Relaxed structures: amorphous SiO2/HfO2 with an oxide layer of 75% Ra and 25% Ca

Each slab has the added oxide between SiO2 below and HfO2 above. Learned potentials melted, quenched and relaxed it. DFT then relaxed only its middle, for up to 12 steps.

A slab (Ca2Hf24O104Ra6Si24), relaxed in r2SCAN:
160
Lattice="10.5 0 0 0 10.5 0 0 0 30" pbc="T T F"
O 2.688 8.373 5.366
O 5.634 8.903 5.406
O 8.114 7.74 5.463
O 8.917 5.226 5.698
O 0.233 7.231 5.687
O 9.83 2.774 5.911
O 2.514 5.866 6.036
O 7.098 3.295 6.114
Si 9.237 6.753 6.126
Si 4.132 8.754 6.068
O 1.936 1.716 6.186
Si 1.753 7.309 6.213
Si 7.04 8.724 6.21
O 4.581 2.198 6.376
Si 8.638 3.799 6.411
O 4.945 4.82 6.356
O 7.721 10.191 6.429
Si 0.407 1.832 6.738
O 3.812 10.216 6.676
O 10.269 0.332 6.782
Si 5.612 3.394 6.78
Si 3.354 1.25 6.887
Si 3.883 5.871 6.931
O 4.424 7.41 6.956
Si 8.854 0.055 7.542
O 9.16 6.843 7.749
O 6.888 8.104 7.732
O 1.863 7.658 7.833
O 8.757 3.938 8.038
O 0.353 2.418 8.276
O 8.46 1.379 8.392
O 5.71 3.415 8.384
O 3.043 1.366 8.456
O 3.432 5.638 8.486
Si 8.254 7.881 8.603
O 9.001 9.326 8.586
Si 9.342 2.672 8.87
Si 2.546 6.866 9.111
Si 3.511 1.102 9.945
Si 5.488 3.166 9.959
O 1.351 6.416 10.093
O 8.01 7.424 10.1
O 3.622 7.61 10.053
O 5.07 1.574 10.202
O 3.401 10.059 10.286
O 9.296 2.813 10.469
O 4.226 3.943 10.624
O 5.867 8.963 10.622
O 6.825 3.497 10.745
O 2.533 1.927 10.929
Si 4.235 8.81 10.922
Si 6.88 7.755 11.213
Si 8.097 2.94 11.6
Si 3.026 3.346 11.562
O 1.858 4.414 11.682
Si 1.288 5.947 11.657
O 6.079 6.522 11.709
O 10.224 5.863 12.058
O 7.714 1.626 12.406
Ca 6.231 0.024 12.465
O 7.645 8.595 12.45
O 4.098 8.927 12.509
O 8.491 4.053 12.705
O 2.051 6.905 12.68
O 3.609 3.011 13.02
Si 9.422 5.254 13.333
Ra 1.412 9.361 13.373
Ra 4.515 6.138 13.519
O 8.39 6.424 13.766
Si 7.981 7.959 13.963
O 5.337 0.588 14.479
O 10.139 4.682 14.627
O 9.148 8.861 14.641
Hf 3.998 2.242 14.787
O 6.6 7.992 14.789
O 5.382 3.685 15.039
O 2.162 1.094 15.091
Ra 7.97 2.98 15.275
O 9.887 1.147 15.909
Si 5.698 0.118 16.018
Si 0.979 0.898 16.231
O 3.211 3.388 16.204
O 7.302 0.225 16.343
O 0.844 9.753 16.435
O 6.684 5.525 16.498
O 4.296 6.563 16.6
O 5.117 9.255 16.634
Hf 9.175 9.691 16.581
O 4.863 1.362 16.745
Hf 6.274 7.41 16.746
Hf 4.889 4.633 16.82
Ra 0.767 4.926 17.113
O 8.209 7.971 17.236
Ca 2.996 8.57 17.424
O 1.31 1.86 17.513
Hf 3.334 2.102 17.944
O 1.192 7.415 18.139
O 5.799 3.629 18.258
O 3.029 0.155 18.509
O 3.07 4.137 18.477
O 9.12 9.815 18.651
O 6.242 7.585 18.891
O 8.383 4.293 19.243
Ra 6.528 0.641 19.292
Hf 8.249 8.069 19.43
O 3.406 7.674 19.508
O 4.221 2.094 19.801
O 0.552 4.11 19.833
O 9.839 6.93 20.044
Hf 1.447 7.627 20.018
Hf 6.421 4.239 20.07
Ra 10.175 1.301 20.203
Hf 2.756 4.151 20.405
O 4.679 5.36 20.445
Hf 3.315 0.347 20.481
Hf 5.041 7.504 20.54
Hf 9.495 5.014 20.609
O 4.778 9.562 20.684
O 7.441 9.146 20.82
O 1.707 9.534 20.845
O 7.081 2.575 20.924
O 7.318 5.959 20.905
O 2.041 2.264 20.964
O 1.911 5.919 20.971
O 3.389 0.658 22.56
O 8.638 0.66 22.559
O 3.384 4.168 22.557
O 8.635 4.16 22.559
O 3.39 7.66 22.557
O 8.639 7.663 22.556
O 0.865 7.663 22.749
O 0.862 0.662 22.755
O 6.112 0.661 22.751
O 0.859 4.161 22.754
O 6.109 4.162 22.753
O 6.114 7.663 22.756
Hf 1.975 2.412 23.044
Hf 7.226 2.412 23.043
Hf 1.977 5.913 23.041
Hf 7.226 5.912 23.043
Hf 1.981 9.413 23.043
Hf 7.23 9.412 23.044
Hf 4.646 0.66 24.141
Hf 9.893 0.659 24.143
Hf 4.638 4.162 24.141
Hf 9.889 4.16 24.143
Hf 4.643 7.661 24.143
Hf 9.896 7.662 24.138
O 3.349 2.417 24.512
O 8.598 2.412 24.516
O 3.346 5.915 24.517
O 8.599 5.915 24.514
O 3.354 9.411 24.517
O 8.605 9.413 24.517
O 0.539 2.41 24.57
O 5.789 2.41 24.566
O 0.539 5.912 24.564
O 5.788 5.91 24.567
O 0.545 9.41 24.566
O 5.795 9.413 24.568

A slab (Ca2Hf24O104Ra6Si24), relaxed in r2SCAN:
160
Lattice="10.5 0 0 0 10.5 0 0 0 30" pbc="T T F"
O 8.064 9.692 5.274
O 6.904 7.275 5.516
O 8.141 2.042 5.716
O 1.685 6.778 5.785
O 9.667 7.594 5.79
O 1.143 9.414 5.779
O 4.306 6.373 5.912
Si 8.178 8.204 5.98
O 1.596 1.596 6.093
O 2.412 4.269 6.154
Si 8.206 0.493 6.269
Si 0.683 7.931 6.313
Si 2.838 5.842 6.439
O 10.346 3.455 6.468
Si 5.647 7.048 6.568
Si 0.858 0.258 6.661
Si 1.409 3.101 6.726
O 9.749 0.4 6.784
Si 8.802 3.103 6.792
O 8.108 4.556 6.967
O 5.395 8.51 7.297
O 6.993 0.261 7.364
O 7.948 8.412 7.6
O 6.148 6.028 7.716
O 0.767 7.976 7.944
O 2.857 6.079 8.033
Si 6.639 9.309 8.033
O 8.52 2.298 8.189
O 1.36 10.481 8.184
O 1.627 2.932 8.313
Si 7.375 5.182 8.284
Si 0.899 9.18 9.034
O 3.74 3.976 9.134
O 8.524 5.995 9.074
O 6.852 3.969 9.218
Si 3.461 5.531 9.432
Si 7.506 2.512 9.455
Si 2.655 2.845 9.497
O 6.234 1.503 9.63
O 3.61 1.553 9.598
O 6.316 9.34 9.624
O 2.027 8.426 9.974
O 10.454 9.784 10.233
O 2.237 5.8 10.402
O 4.778 5.792 10.403
Si 8.973 6.736 10.433
O 8.44 8.253 10.388
Si 4.922 1.746 10.532
O 0.028 6.803 10.725
O 8.289 2.371 10.852
O 1.898 3.089 10.884
Si 1.629 7.188 10.977
Si 7.175 9.027 10.972
O 5.198 3.161 11.324
O 4.564 0.653 11.717
Si 4.862 4.745 11.686
O 8.244 5.994 11.677
Si 0.238 10.062 11.846
O 7.53 10.419 11.786
O 1.83 10.425 12.008
Si 8.425 1.342 12.099
O 6.546 8.021 12.104
O 10.01 1.013 12.159
Si 2.251 3.507 12.418
O 3.469 4.587 12.493
O 1.953 7.415 12.487
Si 3.154 0.541 12.662
O 5.936 5.399 12.698
Si 7.093 6.544 12.705
O 10.101 9.086 12.943
O 2.829 2.101 13.077
O 0.983 3.928 13.255
O 7.859 1.811 13.509
Ca 5.855 0.723 13.697
Ra 0.148 6.31 13.87
O 3.705 10.364 13.979
O 7.758 6.78 14.123
Ca 8.303 8.924 14.36
Ra 0.55 1.933 14.834
O 6.404 9.816 15.185
Ra 3.424 9 16.158
O 2.471 3.437 16.37
O 1.047 6.245 16.385
O 8.697 9.04 16.609
O 2.128 0.756 16.802
Ra 7.288 3.524 16.802
O 10.021 3.624 16.903
Hf 6.975 9.878 17.044
O 7.807 1.151 17.274
Hf 1.187 4.56 17.371
O 5.563 8.277 17.606
O 4.967 0.761 17.663
Hf 3.236 2.112 17.679
O 4.647 3.748 18.052
Ra 10.252 7.629 18.234
Ra 10.257 1 18.316
O 1.69 2.85 18.901
O 1.375 5.673 19.116
O 1.402 9.46 19.086
O 6.694 5.996 19.348
O 6.888 9.625 19.33
Hf 5.489 7.827 19.497
Hf 5.397 0.708 19.624
O 6.432 2.586 19.582
Hf 5.191 4.495 19.749
O 3.621 1.487 19.924
O 4.107 6.396 19.862
O 4.265 9.381 20.127
O 8.833 4.252 20.515
O 8.93 7.767 20.641
O 8.886 0.834 20.665
Hf 2.317 9.569 20.737
Hf 2.312 5.871 20.805
Hf 2.194 2.635 20.875
O 3.611 4.125 20.891
Hf 7.84 2.578 20.994
Hf 7.915 5.989 20.973
Hf 7.967 9.537 21.029
O 1.596 7.751 21.334
O 1.361 0.799 21.372
O 6.49 7.826 21.391
O 6.44 0.711 21.458
O 1.137 4.28 21.464
O 6.464 4.36 21.471
O 2.424 2.537 23.058
O 7.68 2.533 23.066
O 2.429 6.032 23.058
O 7.679 6.027 23.062
O 2.424 9.53 23.057
O 7.674 9.536 23.064
O 10.394 9.533 23.249
O 5.15 2.533 23.251
O 10.4 2.537 23.262
O 5.152 6.033 23.259
O 10.401 6.036 23.254
O 5.148 9.535 23.259
Hf 1.01 0.783 23.538
Hf 6.265 0.785 23.549
Hf 1.015 4.287 23.543
Hf 6.266 4.282 23.546
Hf 1.014 7.786 23.539
Hf 6.262 7.784 23.546
Hf 3.676 2.532 24.642
Hf 3.676 6.032 24.645
Hf 8.93 6.033 24.647
Hf 3.674 9.533 24.644
Hf 8.928 9.532 24.646
Hf 8.928 2.534 24.652
O 2.377 0.783 25.01
O 7.63 0.787 25.025
O 2.379 4.288 25.02
O 7.631 4.283 25.024
O 2.381 7.785 25.014
O 7.633 7.782 25.016
O 4.819 0.787 25.07
O 10.072 0.779 25.066
O 4.821 4.279 25.065
O 10.074 4.288 25.07
O 4.822 7.782 25.07
O 10.075 7.785 25.067

A slab (Ca2Hf24O104Ra6Si24), relaxed in r2SCAN:
160
Lattice="10.5 0 0 0 10.5 0 0 0 30" pbc="T T F"
O 3.106 8.949 5.334
O 0.48 10.253 5.363
O 5.95 8.423 5.486
O 4.925 0.256 5.815
O 8.492 9.428 5.922
Si 4.584 9.181 6.012
O 8.967 1.576 6.064
Si 1.683 9.349 6.057
Si 9.61 0.079 6.242
O 7.892 6.78 6.16
Si 7.364 8.308 6.33
O 0.907 7.991 6.451
O 6.48 2.259 6.578
O 8.209 4.13 6.754
O 10.202 5.732 6.873
Si 5.309 1.259 7.019
Si 8.014 2.541 6.986
Si 8.597 5.654 7.104
O 3.987 2.076 7.388
O 2.145 10.183 7.369
Si 0.682 6.831 7.529
O 4.511 8.769 7.606
O 10.131 0.107 7.799
O 2.105 6.207 7.901
O 7.072 8.589 7.913
O 5.833 0.377 8.282
O 1.533 2.036 8.347
Si 1.116 0.447 8.363
O 8.243 2.182 8.558
Si 3.064 2.583 8.586
Si 5.747 9.278 8.552
O 3.358 4.165 8.653
O 8.265 6.064 8.654
O 0.012 7.313 8.934
Si 2.675 5.5 9.22
O 10.067 3.603 9.78
O 3.731 6.59 9.84
O 1.435 10.359 9.82
O 3.514 1.851 9.995
Si 8.82 2.601 9.992
O 5.572 8.594 9.977
Ca 7.413 7.034 10.244
O 9.124 9.104 10.231
O 1.586 5.092 10.364
Si 10.214 7.906 10.382
Si 4.385 7.746 10.736
O 9.29 1.252 10.751
O 7.795 3.526 10.866
Si 0.52 4.033 11.005
Si 1.93 9.612 11.146
O 5.279 3.248 11.183
O 1.064 8.268 11.161
O 3.414 8.908 11.278
Si 4.273 2.02 11.415
O 9.444 6.846 11.369
Si 8.994 10.282 11.427
O 1.138 2.647 11.538
O 7.401 10.309 11.694
O 5.402 7.056 11.809
O 5.098 0.705 11.894
Si 6.658 3.466 11.994
O 1.935 0.189 12.346
O 10.166 4.593 12.275
O 3.608 5.293 12.562
Si 1.777 1.804 12.741
O 3.328 2.289 12.709
O 9.864 9.834 12.65
Si 6.514 0.622 12.772
O 6.406 4.88 12.783
Si 9.943 6.129 12.799
Si 5.066 5.837 12.902
O 6.964 2.211 12.968
O 0.905 6.61 13.263
O 8.96 6.475 14.009
O 1.113 1.938 14.17
Hf 2.62 6.131 14.225
O 6.399 10.415 14.168
O 4.826 6.523 14.356
Ra 3.893 9.837 14.37
Ca 10.306 8.685 14.578
O 2.176 7.797 15.229
O 9.605 0.082 15.545
O 2.217 4.819 15.472
Hf 0.545 1.199 15.954
Ra 10.203 5.135 16.218
Ra 6.775 6.531 16.206
O 4.461 1.392 16.259
O 1.967 10.418 16.344
Ra 7.27 1.21 16.616
O 7.331 3.922 16.873
O 4.052 8.865 16.969
O 0.07 7.952 17.126
O 10.498 2.619 17.226
Hf 2.172 8.215 17.263
Hf 3.76 0.286 17.61
Ra 3.719 3.934 17.647
O 5.763 5.614 18.294
O 1.384 4.609 18.618
O 2.72 6.926 18.647
O 5.458 10.492 18.636
O 9.028 10.454 18.574
O 9.013 5.064 18.678
O 1.669 9.581 18.781
Hf 7.019 4.151 18.853
Hf 10.029 8.758 18.924
O 3.007 1.548 19.031
Hf 10.334 3.46 19.131
O 8.299 7.773 19.323
O 5.675 2.734 19.388
O 8.433 2.602 19.454
Ra 5.233 7.446 20.042
O 0.367 1.912 20.219
Hf 1.816 5.872 20.152
O 0.259 7.296 20.154
Hf 1.827 0.471 20.282
Hf 8.917 0.886 20.313
Hf 5.33 1.017 20.293
Hf 8.965 6.215 20.365
O 7.253 5.152 20.732
O 7.077 0.109 20.809
O 0.044 4.789 20.824
O 3.484 5.117 20.799
O 10.475 9.997 20.778
O 3.679 10.281 20.854
O 1.846 0.983 22.459
O 5.347 0.983 22.462
O 8.847 0.984 22.462
O 1.848 6.235 22.468
O 5.347 6.231 22.465
O 8.851 6.235 22.465
O 1.851 3.708 22.657
O 5.349 3.704 22.659
O 8.85 3.708 22.662
O 1.85 8.956 22.66
O 5.351 8.954 22.656
O 8.849 8.956 22.659
Hf 0.1 4.823 22.949
Hf 3.6 4.822 22.947
Hf 7.1 4.82 22.947
Hf 0.099 10.071 22.943
Hf 3.601 10.069 22.942
Hf 7.101 10.071 22.945
Hf 1.85 2.233 24.044
Hf 5.349 2.232 24.048
Hf 8.85 2.233 24.048
Hf 5.349 7.484 24.049
Hf 8.849 7.484 24.049
Hf 1.849 7.485 24.052
O 0.099 0.938 24.415
O 3.599 0.937 24.413
O 7.1 0.937 24.419
O 0.098 6.189 24.423
O 3.601 6.188 24.421
O 7.1 6.188 24.418
O 0.102 3.378 24.472
O 3.599 3.379 24.472
O 7.098 3.378 24.474
O 0.099 8.631 24.472
O 3.601 8.63 24.473
O 7.098 8.629 24.473

A slab (Ca2Hf24O104Ra6Si24), relaxed in r2SCAN:
160
Lattice="10.5 0 0 0 10.5 0 0 0 30" pbc="T T F"
O 5.563 3.87 5.37
O 8.309 4.967 5.384
O 2.836 3.386 5.604
O 0.028 6.51 5.643
O 0.514 9.245 5.759
O 0.252 3.848 5.867
O 1.137 1.319 6.062
Si 7.028 4.199 6.072
Si 9.777 5.136 6.106
Si 4.324 3.213 6.246
O 6.629 0.207 6.264
O 9.182 0.542 6.283
O 7.637 2.713 6.28
Si 1.472 2.885 6.34
O 4.456 1.588 6.375
O 4.326 9.26 6.423
Si 0.607 7.782 6.473
Si 0.201 0.11 6.595
Si 5.103 0.162 6.816
Si 7.81 1.194 6.78
O 2.194 7.564 6.792
O 6.644 5.121 7.367
Si 3.623 8.075 7.362
O 4.559 6.758 7.576
O 4.365 4.037 7.668
O 9.522 5.233 7.693
O 10.154 7.907 7.797
O 1.792 2.909 7.932
Si 5.218 5.362 8.135
O 0.399 10.289 8.216
O 5.194 0.178 8.424
O 7.838 1.337 8.381
O 3.38 8.829 8.788
Si 10.381 8.952 9.029
Si 8.944 5.426 9.171
Si 8.712 2.345 9.426
O 7.81 6.585 9.426
O 10.351 2.427 9.474
Si 1.512 2.553 9.46
O 8.271 3.952 9.502
Si 4.702 9.567 9.523
O 8.841 9.092 9.639
O 4.825 5.24 9.744
O 2.335 6.173 9.833
O 6.072 8.655 9.782
O 2.178 1.186 9.939
O 0.754 8.182 10.113
O 10.174 5.756 10.205
Si 7.606 8.103 10.167
O 2.379 3.686 10.28
Si 3.317 5.013 10.427
Si 0.987 6.665 10.588
O 8.244 1.751 10.848
O 4.065 10.168 10.89
Si 2.572 0.341 11.286
O 7.734 7.803 11.722
O 1.372 9.972 11.782
O 3.534 5.285 12.02
Si 7.916 2.628 12.155
O 6.513 3.323 12.235
Ca 7.341 5.573 12.214
O 1.259 6.605 12.198
O 2.926 1.405 12.51
O 9.045 3.778 12.675
Si 2.553 6.067 13.094
Ra 9.795 9.542 13.25
O 8.402 1.592 13.371
O 0.531 2.239 13.469
O 3.417 7.294 13.727
Si 1.968 1.546 13.865
Si 9.565 2.721 13.886
Ra 5.33 1.585 14.021
O 6.741 6.301 14.129
O 1.962 5.077 14.226
Hf 5.365 7.611 14.386
O 5.886 9.464 14.528
O 1.716 0.165 14.571
O 2.876 2.665 14.668
O 9.227 3.104 15.375
Si 2.532 4.091 15.448
Ca 2.694 8.969 15.556
O 9.365 0.018 15.762
O 3.832 4.803 16.056
O 6.714 1.119 16.223
O 4.976 7.676 16.273
O 1.433 3.695 16.544
Ra 8.028 5.575 16.591
O 10.035 7.525 16.56
O 3.968 10.228 16.729
Hf 8.467 1.786 16.831
Hf 5.855 9.866 16.786
O 2.328 7.388 17.052
Hf 9.237 9.265 17.238
O 7.414 8.605 17.35
Hf 4.113 6.272 17.558
O 7.886 3.27 17.827
O 5.831 5.548 18.097
Hf 0.744 6.974 18.086
O 9.208 0.611 18.402
O 10.439 5.136 18.387
Hf 1.538 3.515 18.56
O 5.972 0.099 18.7
O 2.656 5.186 18.685
O 0.114 8.866 18.686
O 2.897 2.267 18.893
Ra 5.651 3.212 19.315
Ra 2.959 10.115 19.332
O 3.993 7.27 19.378
O 10.428 2.853 19.757
O 9.189 6.868 19.816
Hf 9.821 4.96 20.343
Ra 6.51 6.995 20.288
O 1.321 7.325 20.255
Hf 9.633 1.174 20.375
Hf 6.586 0.112 20.54
O 7.774 1.716 20.567
Hf 2.947 5.996 20.576
Hf 10.186 8.386 20.651
O 8.296 9.563 20.888
O 0.632 10.176 20.902
O 8.066 4.637 21.034
O 1.257 4.744 21.003
O 4.547 4.928 21.033
O 4.846 9.88 21.08
O 2.877 0.812 22.661
O 6.382 0.81 22.66
O 9.881 0.814 22.661
O 2.886 6.063 22.674
O 6.385 6.062 22.674
O 9.888 6.067 22.68
O 2.881 3.536 22.865
O 6.384 3.535 22.862
O 9.884 3.539 22.869
O 2.886 8.783 22.858
O 6.384 8.781 22.858
O 9.885 8.785 22.866
Hf 1.136 9.901 23.142
Hf 4.635 9.899 23.14
Hf 8.133 9.899 23.144
Hf 1.134 4.654 23.162
Hf 4.634 4.651 23.154
Hf 8.134 4.653 23.159
Hf 2.881 2.061 24.248
Hf 6.382 2.061 24.247
Hf 9.881 2.061 24.25
Hf 2.887 7.316 24.256
Hf 6.385 7.314 24.257
Hf 9.887 7.318 24.262
O 1.129 0.766 24.617
O 4.632 0.768 24.612
O 8.131 0.766 24.617
O 1.142 6.02 24.637
O 4.637 6.019 24.629
O 8.135 6.019 24.634
O 1.132 3.207 24.683
O 4.632 3.208 24.678
O 8.131 3.208 24.681
O 1.139 8.464 24.676
O 4.635 8.464 24.677
O 8.133 8.463 24.678

A slab (Ca2Hf24O104Ra6Si24), relaxed in r2SCAN:
160
Lattice="10.5 0 0 0 10.5 0 0 0 30" pbc="T T F"
O 8.124 0.929 5.462
O 7.974 6.078 5.606
O 0.269 1.223 5.734
O 9.106 3.44 5.662
O 7.489 8.835 5.679
O 5.513 0.102 5.775
Si 9.298 1.867 6.1
Si 7.098 10.354 6.123
O 2.879 0.58 6.274
O 4.642 2.486 6.366
Si 8.251 4.642 6.384
O 5.643 7.14 6.399
Si 7.268 7.373 6.359
O 1.047 9.253 6.538
O 6.774 4.021 6.584
O 4.247 4.987 6.621
Si 1.318 0.357 6.654
Si 4.408 0.924 6.658
O 2.831 7.26 6.718
Si 4.265 6.544 7.041
Si 5.257 3.793 7.053
Si 1.547 7.996 7.444
O 7.22 0.104 7.735
O 9.171 1.807 7.72
O 0.276 7.023 7.727
O 9.016 5.047 7.773
O 8.074 7.434 7.793
O 4.71 0.629 8.248
O 1.049 0.831 8.191
Si 9.333 6.546 8.347
O 5.75 8.758 8.552
O 5.366 3.629 8.665
O 4.401 6.579 8.663
Si 6.03 10.327 8.789
Si 10.263 1.562 8.872
O 2.059 8.61 8.852
O 2.837 3.448 9.225
O 0.221 2.992 9.425
Si 5.194 7.643 9.569
O 9.484 0.638 9.94
Si 4.363 3.315 9.909
O 9.214 6.823 9.913
Si 1.483 3.675 10.15
O 6.693 10.494 10.244
O 6.214 6.733 10.439
Si 2.622 8.619 10.401
O 1.119 5.207 10.525
O 4.283 8.714 10.463
Si 8.252 0.121 10.834
O 4.59 2.078 10.868
O 4.649 4.655 10.863
O 7.284 4.115 10.991
Si 6.121 5.287 11.203
O 2.554 7.203 11.154
O 2.132 9.835 11.349
Si 9.108 7.517 11.392
O 8.661 9.157 11.369
O 1.569 2.936 11.613
Si 1.337 6.295 11.745
O 7.853 1.346 11.847
O 0.165 7.415 11.872
Si 7.938 2.978 12.006
Ca 4.855 0.127 12.088
O 9.519 3.228 12.181
O 8.184 6.789 12.417
O 0.397 0.891 12.697
Si 0.401 2.541 12.729
O 5.948 5.57 12.804
Si 1.799 10.489 12.87
O 3.058 0.938 13.24
O 1.786 5.703 13.157
O 7.053 3.196 13.349
Ra 3.466 3.556 13.443
Si 6.651 4.66 13.956
O 5.242 9.495 14.031
O 1.57 9.443 14.056
O 0.765 3.01 14.2
Ra 3.368 7.552 14.521
Ra 7.42 7.988 14.593
O 7.874 5.215 14.844
O 5.467 4.472 15.013
Ra 0.054 5.358 15.801
Ra 0.211 0.725 15.88
Ra 4.491 0.615 16.062
O 9.232 7.787 16.52
Hf 6.861 4.613 16.637
O 2.033 7.201 16.795
O 2.318 1.924 16.852
O 5.781 2.859 16.918
O 6.238 6.457 16.887
O 8.731 3.534 16.99
Hf 9.127 8.231 18.371
O 0.389 9.444 18.394
O 7.554 9.57 18.369
O 0.075 1.613 18.476
O 0.522 4.114 18.541
Hf 1.866 7.943 18.538
Ca 5.817 7.953 18.518
O 3.661 8.985 18.495
Hf 1.988 2.623 18.613
O 3.713 3.872 18.657
O 7.063 4.314 18.697
Hf 5.526 2.779 18.831
O 4.497 1.117 18.904
Hf 9.012 2.901 18.876
O 7.252 1.75 19.112
O 0.037 6.894 19.065
O 7.858 7.004 19.36
O 2.344 6.404 19.813
O 2.129 1.162 20.023
O 5.315 6.409 20.05
Hf 7.54 0.028 20.146
Hf 0.311 0.167 20.103
Hf 0.512 5.301 20.133
Hf 3.726 10.227 20.096
Hf 3.799 5.129 20.22
Hf 7.1 5.505 20.249
O 9.184 1.328 20.493
O 9.103 4.313 20.478
O 1.979 9.179 20.619
O 9.149 9.269 20.561
O 5.645 9.534 20.581
O 5.524 3.867 20.691
O 2.043 3.968 20.692
O 0.331 5.171 22.293
O 3.828 5.18 22.291
O 7.327 5.181 22.293
O 0.327 10.421 22.29
O 3.827 10.428 22.286
O 7.327 10.428 22.288
O 0.329 2.645 22.484
O 3.828 2.654 22.487
O 7.331 2.655 22.481
O 0.328 7.895 22.474
O 3.829 7.902 22.488
O 7.327 7.902 22.487
Hf 2.078 3.767 22.776
Hf 5.579 3.771 22.772
Hf 9.082 3.769 22.775
Hf 2.077 9.015 22.768
Hf 5.577 9.019 22.773
Hf 9.079 9.018 22.769
Hf 0.327 1.178 23.875
Hf 3.827 1.181 23.872
Hf 7.328 1.185 23.87
Hf 0.328 6.433 23.873
Hf 3.827 6.431 23.877
Hf 7.327 6.434 23.878
O 2.081 5.138 24.247
O 5.576 5.14 24.246
O 9.078 5.14 24.246
O 2.076 10.386 24.24
O 5.575 10.39 24.243
O 9.077 10.388 24.241
O 2.076 2.327 24.304
O 5.58 2.331 24.296
O 9.078 2.33 24.301
O 2.073 7.58 24.299
O 5.578 7.582 24.305
O 9.082 7.582 24.297

A slab (Ca2Hf24O104Ra6Si24), relaxed in r2SCAN:
160
Lattice="10.5 0 0 0 10.5 0 0 0 30" pbc="T T F"
O 7.371 4.934 5.416
O 4.651 5.591 5.388
O 2.756 3.813 5.624
O 6.246 7.569 5.602
O 1.428 1.684 5.663
O 9.384 2.866 5.657
O 9.777 0.232 5.927
Si 6.162 5.963 5.905
O 4.251 1.66 6.09
Si 10.389 1.69 6.231
Si 8.045 3.649 6.244
Si 3.29 5.213 6.206
O 2.093 6.323 6.219
O 6.211 10.37 6.228
Si 2.782 2.344 6.312
O 6.855 2.518 6.267
O 8.3 8.687 6.376
Si 6.706 8.83 6.548
O 0.492 8.458 6.566
Si 5.757 1.38 6.703
Si 9.676 9.382 6.811
Si 1.117 7.121 7.257
O 6.214 5.723 7.51
O 8.59 4.231 7.684
O 3.717 4.89 7.737
O 10.267 6.33 7.743
O 10.495 1.789 7.863
O 2.528 2.356 7.93
O 6.161 8.542 8.045
O 5.701 1.542 8.316
O 9.468 9.701 8.382
O 0.676 4.146 8.548
Si 9.78 4.975 8.509
Si 5.046 5.304 8.542
O 2.06 7.514 8.528
Si 1.121 2.605 8.704
Si 5.24 8.229 9.345
O 5.566 4.031 9.407
O 4.854 6.638 9.442
O 3.866 9.11 9.41
Si 5.615 2.417 9.67
Si 2.326 8.59 9.692
O 1.215 9.773 9.737
Si 10.047 9.67 9.9
O 9.189 5.409 9.954
O 1.531 2.186 10.211
O 4.282 2.092 10.536
O 9.33 0.492 10.557
O 6.928 2.069 10.584
O 6.126 8.536 10.682
O 9.382 2.997 10.799
O 9.716 8.426 10.8
O 2.333 7.735 11.049
Si 8.47 1.696 11.173
Si 2.81 2.273 11.214
Si 9.396 4.518 11.343
Ca 8.145 7.218 11.54
O 2.765 3.743 11.908
O 0.366 4.956 11.853
O 2.656 0.995 12.231
O 8.162 4.909 12.282
Si 5.707 8.659 12.306
O 4.574 7.483 12.521
Si 2.951 7.557 12.516
O 4.946 10.09 12.568
O 8.241 1.612 12.748
Si 1.686 4.671 12.77
Ca 6.695 3.182 13.008
O 2.365 6.155 13.087
O 7.047 8.418 13.081
Si 3.484 10.445 13.188
O 2.646 9.018 13.265
Ra -0.001 0.277 13.997
O 1.254 3.805 14.022
O 3.62 0.665 14.612
O 5.283 2.721 14.617
Si 4.157 1.965 15.503
O 1.568 9.519 15.882
O 2.998 2.923 16.133
Hf 1.14 3.971 16.07
O 1.446 5.832 16.171
O 9.368 9.653 16.178
Ra 6.766 10.084 16.191
O 0.303 1.671 16.323
O 9.649 4.16 16.388
O 5.89 7.25 16.571
O 4.698 1.416 16.932
Ra 6.319 4.197 16.879
Ra 3.084 7.684 16.939
Ra 9.639 6.958 16.97
O 7.706 1.869 17.121
Hf 0.466 10.293 17.209
Hf 9.398 2.567 17.633
O 1.405 3.549 18.166
Hf 3.273 2.203 18.348
O 7.582 5.952 18.398
O 2.166 0.472 18.483
Hf 6.184 7.48 18.46
O 7.755 8.867 18.612
O 4.938 9.177 18.564
O 0.714 8.777 18.719
O 4.457 3.816 18.827
O 10.042 1.061 19.008
O 8.567 3.721 19.049
O 4.505 6.591 19.188
O 1.432 6.176 19.515
O 4.55 1.288 19.706
Hf 1.192 4.23 20.07
Hf 1.065 0.523 20.216
Hf 4.492 9.976 20.24
Ra 7.245 1.793 20.276
O 1.897 2.271 20.311
Hf 8.197 5.372 20.264
O 9.502 7.057 20.342
Hf 4.658 5.086 20.352
Hf 0.879 7.805 20.406
Hf 8.133 8.612 20.497
O 6.886 7.071 20.551
O 6.476 4.354 20.94
O 2.558 9.428 20.862
O 9.935 4.395 21.011
O 2.907 4.54 21.045
O 10.007 9.547 21
O 6.386 9.718 20.985
O 1.121 0.486 22.627
O 4.615 0.485 22.621
O 8.124 0.488 22.619
O 1.121 5.735 22.623
O 4.618 5.736 22.623
O 8.122 5.739 22.621
O 1.119 3.213 22.817
O 4.616 3.214 22.812
O 8.118 3.216 22.814
O 1.121 8.462 22.815
O 4.617 8.464 22.819
O 8.121 8.468 22.815
Hf 2.867 4.334 23.108
Hf 6.367 4.333 23.107
Hf 9.868 4.333 23.107
Hf 2.868 9.582 23.112
Hf 6.369 9.581 23.106
Hf 9.872 9.584 23.108
Hf 1.118 1.749 24.209
Hf 4.617 1.748 24.202
Hf 8.118 1.747 24.202
Hf 1.119 6.998 24.206
Hf 4.618 6.997 24.207
Hf 8.12 7 24.203
O 2.87 0.459 24.581
O 6.37 0.458 24.572
O 9.869 0.458 24.578
O 2.868 2.9 24.634
O 6.365 2.897 24.628
O 9.866 2.899 24.632
O 2.868 5.708 24.578
O 6.37 5.708 24.575
O 9.869 5.71 24.575
O 2.867 8.149 24.639
O 6.369 8.149 24.632
O 9.869 8.151 24.633
